Relaxed crystal structures

Zr3Ru4In (R-3m), relaxed in r2SCAN:
{"group": "R-3m", "cell": {"a": 4.588, "c": 22.378}, "sites": [["Zr", "3a", 0, 0, 0], ["Zr", "6c", 0, 0, 0.246], ["Ru", "6c", 0, 0, 0.1213], ["Ru", "6c", 0, 0, 0.3731], ["In", "3b", 0, 0, 0.5]]}

TaRu2 (Pnma), relaxed in r2SCAN:
{"group": "Pnma", "cell": {"a": 5.366, "b": 4.224, "c": 7.952}, "sites": [["Ta", "4c", 0.1799, 0.25, 0.1042], ["Ru", "4c", 0.0468, 0.25, 0.7726], ["Ru", "4c", 0.1705, 0.25, 0.4394]]}

TaRu2 (P-3m1), relaxed in r2SCAN:
{"group": "P-3m1", "cell": {"a": 4.372, "c": 5.442}, "sites": [["Ru", "1a", 0, 0, 0], ["Ru", "1b", 0, 0, 0.5], ["Ru", "2d", "1/3", "2/3", 0.2262], ["Ta", "2d", "1/3", "2/3", 0.7194]]}

Sc2Ru5AlSi2 (P4/mbm), relaxed in r2SCAN:
{"group": "P4/mbm", "cell": {"a": 9.673, "c": 3.157}, "sites": [["Sc", "4g", 0.1715, 0.6715, 0], ["Ru", "2c", 0, 0.5, 0.5], ["Ru", "8j", 0.0694, 0.2037, 0.5], ["Al", "2a", 0, 0, 0], ["Si", "4g", 0.3702, 0.8702, 0]]}

TaRu5Si4 (P4/mmm), relaxed in r2SCAN:
{"group": "P4/mmm", "cell": {"a": 2.908, "c": 15.375}, "sites": [["Ta", "1a", 0, 0, 0], ["Ru", "1d", 0.5, 0.5, 0.5], ["Ru", "2h", 0.5, 0.5, 0.1242], ["Ru", "2h", 0.5, 0.5, 0.312], ["Si", "2g", 0, 0, 0.2111], ["Si", "2g", 0, 0, 0.4043]]}

TaRu5Si4 (R-3m), relaxed in r2SCAN:
{"group": "R-3m", "cell": {"a": 4.184, "c": 25.942}, "sites": [["Ta", "3a", 0, 0, 0], ["Ru", "6c", 0, 0, 0.1033], ["Si", "6c", 0, 0, 0.1986], ["Ru", "6c", 0, 0, 0.2934], ["Si", "6c", 0, 0, 0.4014], ["Ru", "3b", 0, 0, 0.5]]}

Hf4Ru5In (P4/mmm), relaxed in r2SCAN:
{"group": "P4/mmm", "cell": {"a": 3.234, "c": 16.04}, "sites": [["Hf", "2g", 0, 0, 0.1014], ["Hf", "2g", 0, 0, 0.3043], ["Ru", "1c", 0.5, 0.5, 0], ["Ru", "2h", 0.5, 0.5, 0.1991], ["Ru", "2h", 0.5, 0.5, 0.3971], ["In", "1b", 0, 0, 0.5]]}

Hf4Ru5In (R-3m), relaxed in r2SCAN:
{"group": "R-3m", "cell": {"a": 4.556, "c": 27.855}, "sites": [["In", "3a", 0, 0, 0], ["Ru", "6c", 0, 0, 0.1016], ["Hf", "6c", 0, 0, 0.2004], ["Ru", "6c", 0, 0, 0.2975], ["Hf", "6c", 0, 0, 0.3973], ["Ru", "3b", 0, 0, 0.5]]}
